Relaxed surfaces of La5N4 (I4/m)

Miller indices refer to the conventional cell with roughly a = 8.4 Å, c = 5.3 Å. A slab's termination, or an adsorbate's site, needn't be the most stable one. Unless it was free, the lattice is the bulk crystal's, which may come from another functional.

A (001) slab (20 La and 16 N atoms), relaxed in r2SCAN:
36
Lattice="8.3867 0 0 0 8.3867 0 0 0 23.5948" pbc="T T F"
La 0 0 7.625
La 3.211 1.524 7.898
La 6.862 3.211 7.898
La 1.524 5.175 7.898
La 5.175 6.862 7.898
N 5.973 0.722 8.047
N 0.722 2.414 8.047
N 7.664 5.973 8.047
N 2.414 7.664 8.047
N 3.381 1.665 10.286
N 6.722 3.381 10.286
La 4.193 4.193 10.322
N 1.665 5.006 10.286
N 5.006 6.722 10.286
La 5.785 0.908 10.482
La 0.908 2.601 10.482
La 7.478 5.785 10.482
La 2.601 7.478 10.482
La 3.285 1.592 13.113
La 6.795 3.285 13.113
La 1.592 5.102 13.113
La 5.102 6.795 13.113
La 0 0 13.273
N 5.858 0.813 13.309
N 0.813 2.528 13.309
N 7.574 5.858 13.309
N 2.528 7.574 13.309
N 3.471 1.779 15.548
N 6.607 3.471 15.548
N 1.779 4.916 15.548
N 4.916 6.607 15.548
La 5.718 0.982 15.697
La 0.982 2.669 15.697
La 7.405 5.718 15.697
La 2.669 7.405 15.697
La 4.193 4.193 15.97

A (101) slab (15 La and 12 N atoms), relaxed in r2SCAN:
27
Lattice="6.4961 0 0 1.0823 6.4053 0 0 0 28.1128" pbc="T T F"
La 6.57 3.764 7.95
La 3.424 1.483 8.731
N 5.613 5.738 8.752
N 1.904 4.133 9.323
La 0.132 0.164 9.479
N 5.385 2.505 9.652
La 4.141 4.715 10.41
N 2.305 0.847 10.755
La 1.112 3.018 11.387
La 4.302 1.55 12.341
N 3.249 3.771 12.725
La 2.256 6.232 13.233
N 6.505 2.2 13.682
La 5.414 4.576 14.056
N 3.24 0.546 14.431
La 2.075 2.919 14.88
N 1.083 5.38 15.388
La 5.444 1.196 15.772
La 3.219 6.133 16.726
N 0.944 1.899 17.358
La 6.686 4.437 17.703
N 4.36 0.241 18.461
La 3.117 2.582 18.634
N 2.427 5.018 18.789
La 6.321 1.263 19.382
N 5.214 3.414 19.36
La 4.258 5.388 20.163

A (411) slab (30 La and 24 N atoms), relaxed in r2SCAN:
54
Lattice="9.922 0 0 -0.7073 9.8975 0 0 0 26.5732" pbc="T T F"
La 1.38 6.271 7.96
La 4.755 0.269 8.296
N 2.536 8.255 8.429
La 7.724 4.629 8.554
N 6.285 2.883 8.732
La 0.565 9.56 8.745
N -0.476 7.24 8.91
N 3.003 1.489 9.282
La 4.134 3.681 9.308
La 7.324 8.382 9.817
N 2.09 5.25 10.063
N 9.291 0.506 10.188
La 0.694 2.819 10.172
La 3.64 7.35 10.42
N 4.949 9.563 10.382
La 7.064 1.919 10.672
N 8.498 4.174 10.761
La -0.057 6.3 11.201
La 3.585 1.021 11.643
N 4.815 3.167 11.636
La 6.392 5.385 12.063
N 7.787 7.674 12.102
La 0.013 0.013 12.437
N 1.387 2.276 12.399
La 2.792 4.544 12.593
N 4.277 6.742 12.881
La 5.598 8.792 13.084
La 9.287 3.643 13.49
N 0.686 5.693 13.693
La 2.171 7.891 13.98
La 5.657 2.525 14.136
N 4.283 0.262 14.175
N 7.098 4.761 14.471
La 8.493 7.05 14.51
La 2.085 1.517 14.93
N 0.148 9.269 14.937
La 5.02 6.135 15.372
N 6.387 8.261 15.812
La 8.529 0.619 15.901
N 0.014 2.872 16.191
La 1.323 5.085 16.153
N 6.301 2.031 16.386
La 4.269 9.616 16.401
N 2.873 7.185 16.51
La 7.561 4.054 16.756
N 2.668 1.049 17.292
La 0.829 8.754 17.265
N 5.439 5.195 17.663
La 4.398 2.875 17.829
N 8.6 9.553 17.842
La 7.161 7.806 18.019
N 2.427 4.18 18.145
La 0.915 2.268 18.277
La 3.583 6.165 18.613

A (110) slab (20 La and 16 N atoms), relaxed in r2SCAN:
36
Lattice="6.4961 0 0 2.1667 9.6826 0 0 0 27.5005" pbc="T T F"
La 0.25 0.119 7.994
La 1.089 3.592 9.142
La 5.608 8.054 9.104
N 1.918 0.991 9.193
N 6.628 5.892 9.484
N 7.628 9.204 9.86
La 4.171 1.956 10.202
N 2.984 4.216 10.355
La 2.216 6.719 10.353
La 1.098 0.506 11.348
N 6.491 2.961 11.308
La 5.409 5.318 11.334
N 4.537 7.798 11.251
N 3.285 1.449 12.458
La 2.068 3.826 12.591
N 7.708 6.39 12.567
La 6.41 8.691 12.576
La 5.406 2.394 13.662
La 3.257 7.289 13.838
La 2.252 0.991 14.924
N 0.955 3.293 14.933
La 6.594 5.857 14.91
N 5.378 8.233 15.042
N 4.126 1.885 16.25
La 3.254 4.365 16.166
N 2.172 6.721 16.193
La 7.565 9.177 16.152
La 6.446 2.963 17.148
N 5.678 5.467 17.146
La 4.492 7.727 17.299
N 1.034 0.478 17.641
N 2.035 3.79 18.016
N 6.745 8.691 18.307
La 3.054 1.629 18.397
La 7.574 6.09 18.358
La 8.413 9.564 19.506

A (112) slab (25 La and 20 N atoms), relaxed in r2SCAN:
45
Lattice="6.4961 0 0 0 11.8605 0 0 0 28.1225" pbc="T T F"
La 3.935 1.075 7.96
N 4.661 10.861 8.723
La 5.49 8.658 8.781
N 5.68 1.954 9.141
La 0.419 11.77 9.092
La 1.002 3.398 9.679
N 2.421 1.366 9.8
N 0.938 9.356 9.847
La 2.22 7.119 10.315
La 3.169 10.599 10.679
N 4.298 8.312 10.865
N 3.299 4.833 11.013
La 4.292 2.571 11.16
La 5.404 5.943 11.482
N 0.076 3.607 11.937
La 0.03 9.396 12.183
N 1.166 7.145 12.469
La 1.179 1.21 12.683
La 2.046 4.736 13.068
N 2.159 10.638 13.162
N 3.212 2.295 13.522
La 3.224 8.448 13.6
La 4.331 0 14.061
La 5.439 3.412 14.522
N 5.451 9.566 14.601
N 0.008 1.223 14.96
La 0.121 7.125 15.054
La 0.988 10.65 15.439
N 1.001 4.715 15.654
La 2.136 2.465 15.939
N 2.091 8.253 16.185
La 3.258 5.918 16.641
La 4.371 9.29 16.962
N 5.364 7.027 17.109
N 4.365 3.548 17.258
La 5.493 1.261 17.443
La 6.443 4.742 17.808
N 1.229 2.505 18.275
N 6.242 10.495 18.323
La 1.165 8.462 18.443
La 1.748 0.09 19.031
N 2.983 9.906 18.982
La 3.173 3.202 19.342
N 4.001 1 19.399
La 4.727 10.786 20.163

A (100) slab (30 La and 24 N atoms), relaxed in r2SCAN:
54
Lattice="8.3867 0 0 0 10.6064 0 0 0 28.22" pbc="T T F"
La 7.933 10.604 7.885
N 5.862 0.058 8.807
La 5.694 2.873 8.849
La 5.676 7.733 8.851
N 5.405 5.34 9.162
La 3.411 10.578 9.233
La 3.091 5.22 9.259
N 3.468 2.723 9.646
N 3.474 8.154 9.668
N 0.634 0.011 9.918
La 0.939 2.639 10.378
La 0.98 7.949 10.405
N 0.982 5.353 10.568
N 6.663 2.692 11.062
La 6.897 5.314 11.114
N 6.68 7.919 11.073
La 6.777 10.6 11.147
La 4.164 2.666 12.049
La 4.184 7.923 12.066
N 1.644 2.601 12.666
N 1.691 7.981 12.781
La 1.579 0.001 12.935
La 1.588 5.297 12.918
La 7.464 2.651 13.554
La 7.485 7.956 13.574
N 7.598 -0.001 13.687
N 7.577 5.303 13.724
N 5.003 2.652 14.496
N 4.982 7.955 14.533
La 5.095 10.605 14.646
La 5.116 5.304 14.666
La 2.605 2.658 15.302
La 2.614 7.954 15.285
N 2.502 10.58 15.439
N 2.55 5.354 15.554
La 0.009 0.032 16.154
La 0.029 5.288 16.171
N 5.9 0.036 17.147
La 5.683 2.641 17.106
La 5.803 7.961 17.073
N 5.917 5.262 17.158
N 3.211 2.602 17.652
La 3.214 0.006 17.815
La 3.255 5.315 17.842
N 3.56 7.943 18.302
N 0.725 5.231 18.574
N 0.719 10.407 18.552
La 1.103 2.735 18.961
La 0.782 7.983 18.987
N 7.175 2.615 19.058
La 6.904 0.221 19.369
La 6.886 5.081 19.371
N 6.718 7.897 19.413
La 4.647 7.957 20.335

A (121) slab (20 La and 16 N atoms), relaxed in r2SCAN with the first 13 atoms held:
36
Lattice="6.4961 0 0 3.247 9.3757 0 0 0 27.8355" pbc="T T F"
N 3.28 1.901 12.358
N 6.55 3.708 12.425
N 6.44 7.541 12.401
N 9.711 9.348 12.469
La 1.058 1.964 13.852
La 4.329 7.5 13.944
La 7.694 9.351 13.891
La 4.353 3.66 14.037
La 7.46 5.649 13.998
N 5.444 5.651 15.42
N 5.358 1.915 15.464
N 2.132 3.722 15.531
N 8.715 7.458 15.487
La 3.244 9.241 8.034
La 3.264 5.397 8.145
La 6.648 7.446 8.054
N 4.4 7.502 9.086
N 7.735 5.813 9.32
N 7.866 9.087 9.332
N 4.1 4.092 9.754
La 2.042 3.588 10.821
La 5.186 1.904 10.851
La 5.619 5.562 10.891
La 8.699 7.538 10.992
La 5.461 9.251 11.019
La 3.242 5.767 16.894
La 3.298 1.959 16.964
La 6.412 7.382 16.993
La 6.191 0.059 17.075
La 6.769 3.729 17.151
N 1.279 1.586 18.124
N 7.706 5.853 18.206
N 3.942 7.813 18.644
N 7.292 9.006 18.642
La 2.005 0.139 19.724
La 8.486 7.284 19.816

A (310) slab (20 La and 16 N atoms), relaxed in r2SCAN with the first 18 atoms held:
36
Lattice="5.3032 0 0 2.6516 13.2605 0 0 0 23.8492" pbc="T T F"
La 5.303 5.27 10.472
N 5.303 7.994 10.54
La 5.303 0.126 10.564
N 5.303 2.594 10.561
N 2.652 5.362 10.636
La 2.652 7.83 10.633
La 5.303 10.608 10.599
La 2.652 2.686 10.725
N 5.303 13.223 10.657
La 5.303 13.226 13.124
N 2.652 2.69 13.192
La 5.303 8.083 13.216
N 5.303 10.55 13.213
N 5.303 0.058 13.288
La 5.303 2.526 13.285
La 2.652 5.304 13.251
N 2.652 7.918 13.309
La 2.652 10.643 13.377
La 2.652 10.626 7.762
La 2.652 5.461 7.993
La 5.303 2.688 8.117
N 2.652 7.809 8.13
La 5.303 7.998 8.1
N 5.303 10.638 8.122
N 2.652 12.956 8.137
La 5.303 13.062 8.074
N 5.303 5.206 8.169
N 5.303 2.956 15.712
N 2.652 5.274 15.727
La 2.652 7.915 15.75
N 5.303 8.104 15.72
N 2.652 10.706 15.68
La 2.652 13.224 15.732
La 2.652 2.85 15.775
La 5.303 10.451 15.856
La 5.303 5.287 16.087

A (210) slab (30 La and 24 N atoms), relaxed in r2SCAN with the first 21 atoms held:
54
Lattice="5.3032 0 0 0 18.7531 0 0 0 26.5329" pbc="T T F"
La 2.652 5.626 11.212
N 2.652 8.206 11.639
La 0 8.381 11.571
N 0 10.825 11.916
La 2.652 10.893 12.092
La 0 13.486 12.207
N 2.652 13.555 12.382
La 2.652 15.998 12.728
N 0 16.173 12.66
La 0 0 13.087
La 2.652 2.755 13.446
N 0 2.58 13.514
N 2.652 5.199 13.791
La 0 5.267 13.967
La 2.652 7.86 14.082
N 0 7.929 14.258
N 2.652 10.547 14.535
La 0 10.372 14.603
La 2.652 13.127 14.962
La 0 15.883 15.321
N 2.652 15.707 15.39
La 0 1.077 7.807
N 2.652 1.153 8.066
La 2.652 3.482 8.34
N 0 3.304 8.4
La 0 6.143 8.415
N 2.652 6.178 8.787
N 0 8.406 9.115
La 2.652 8.499 9.076
La 0 11.24 9.506
La 2.652 13.995 9.77
N 0 13.783 9.925
N 0 0.383 10.121
La 2.652 0.268 10.161
N 2.652 16.264 10.239
La 0 16.436 10.221
N 2.652 3.104 10.801
La 0 2.861 10.864
La 2.652 18.374 15.704
N 0 18.355 15.773
La 0 2.276 15.987
N 0 5.142 16.259
N 2.652 2.341 16.399
La 2.652 4.833 16.383
La 0 7.499 16.709
La 2.652 10.359 17.122
N 0 10.468 17.054
N 2.652 12.753 17.41
La 0 12.742 17.77
La 2.652 15.353 17.785
N 0 15.486 17.784
N 2.652 18.15 18.11
La 0 17.817 18.198
La 2.652 1.612 18.616

A (132) slab (30 La and 24 N atoms), relaxed in r2SCAN with the first 23 atoms held:
54
Lattice="6.4961 0 0 -2.1667 15.3109 0 0 0 28.2449" pbc="T T F"
La -0.118 7.362 11.929
N 2.219 14.962 11.876
La 3.247 9.186 12.247
N 4.276 3.411 12.619
La 0.116 11.01 12.565
La 3.223 12.967 12.924
N 1.05 5.168 13.046
N 4.362 7.08 13.323
La 0.022 14.592 13.445
La 5.296 1.237 13.804
N 1.136 8.837 13.751
La 2.165 3.062 14.122
La 5.53 4.886 14.44
N 1.026 12.597 14.494
La 2.141 6.842 14.799
N 4.297 14.354 14.921
N 3.28 0.955 15.199
La -1.06 8.467 15.321
N 0.054 2.712 15.626
La 2.047 10.424 15.68
La -1.084 12.248 15.998
La 2.281 14.072 16.316
N -0.056 6.472 16.369
La 1.327 2.226 8.063
La 4.568 4.466 8.412
N 5.773 2.52 9.192
N 2.05 0.496 9.426
N 2.584 3.686 9.435
La 4.301 11.332 9.821
La 1.044 13.613 10.089
La 4.337 15.122 10.234
N 5.348 5.496 10.266
La 3.645 1.855 10.684
La 0.185 3.799 11.119
N -1.266 9.721 11.149
N 2.404 11.508 11.154
N -1.012 13.09 11.168
La 3.345 5.395 11.607
La 0.992 0.718 16.631
La 4.263 2.446 17.001
N 3.188 8.365 17.068
N -0.227 9.919 17.088
N 3.442 11.704 17.08
La 0.851 4.295 17.481
La 4.412 6.292 17.996
La 1.171 7.831 18.156
N 5.1 0.607 18.317
La 4.381 10.111 18.423
N 2.061 2.116 18.873
N 2.342 5.595 18.857
N 5.2 3.817 18.996
La 3.226 0.192 19.553
La -0.194 1.946 19.901
La 3.178 3.972 20.209

A (321) slab (25 La and 20 N atoms), relaxed in r2SCAN with the first 15 atoms held:
45
Lattice="6.4961 0 0 1.0843 13.478 0 0 0 25.6247" pbc="T T F"
La 1.2 3.624 11.108
La 2.143 7.177 11.414
N 5.47 12.093 11.364
N 6.442 5.732 12.131
La 3.273 10.648 12.08
La 3.131 0.724 12.387
N 1.052 9.265 12.647
La 4.331 4.347 12.812
N 2.199 12.908 12.978
La 5.532 7.971 13.238
N 2.221 2.963 13.494
La 6.474 11.525 13.544
La 6.52 1.518 14.21
N 4.278 10.08 14.261
La 0.966 5.071 14.517
La 0.781 1.978 7.897
La 1.82 5.636 8.212
La 3.257 9.17 8.542
N 4.882 10.589 8.526
N 5.481 0.925 8.823
N 6.654 4.044 8.857
La 4.678 12.819 8.931
La 4.255 2.927 9.301
N 1.091 7.514 9.345
N 2.086 1.385 9.834
La 5.39 6.286 9.975
La 6.338 9.799 10.134
N 3.072 5.025 10.203
N 4.308 8.488 10.726
La 1.197 13.388 10.681
N 4.355 0.207 14.898
La 2.054 8.785 14.944
N 5.591 3.67 15.422
La 3.409 12.374 15.491
La 3.273 2.409 15.65
N 6.577 7.31 15.79
N 1.076 1.181 16.28
La 4.408 5.768 16.324
La 5.069 9.354 16.694
N 2.009 4.651 16.768
N 3.182 7.77 16.802
N 4.865 11.584 17.099
La 6.49 13.003 17.083
La 0.347 3.059 17.413
La 1.386 6.717 17.728

A (100) slab (15 La and 12 N atoms), relaxed in r2SCAN with the first 9 atoms held:
27
Lattice="5.3032 0 0 0 8.3867 0 0 0 27.4485" pbc="T T F"
La 2.652 4.193 12.013
N 2.652 1.695 12.785
La 0 1.568 12.925
La 2.652 7.475 13.582
N 0 7.615 13.708
N 2.652 4.965 14.512
La 0 5.105 14.638
La 2.652 2.625 15.295
N 0 2.499 15.435
La 0 8.061 7.883
La 2.652 5.741 8.849
N 0 5.963 8.773
La 0 3.342 9.301
N 2.652 3.519 9.629
N 0 0.766 9.935
La 2.652 0.967 10.382
N 2.652 6.677 11.105
La 0 6.824 11.179
La 0 8.383 16.156
La 2.652 5.694 17.239
N 0 5.914 17.225
N 2.652 3.214 17.677
La 0 3.205 17.757
N 0 0.773 18.55
La 2.652 1.024 18.963
N 2.652 7.143 19.149
La 0 6.974 19.388
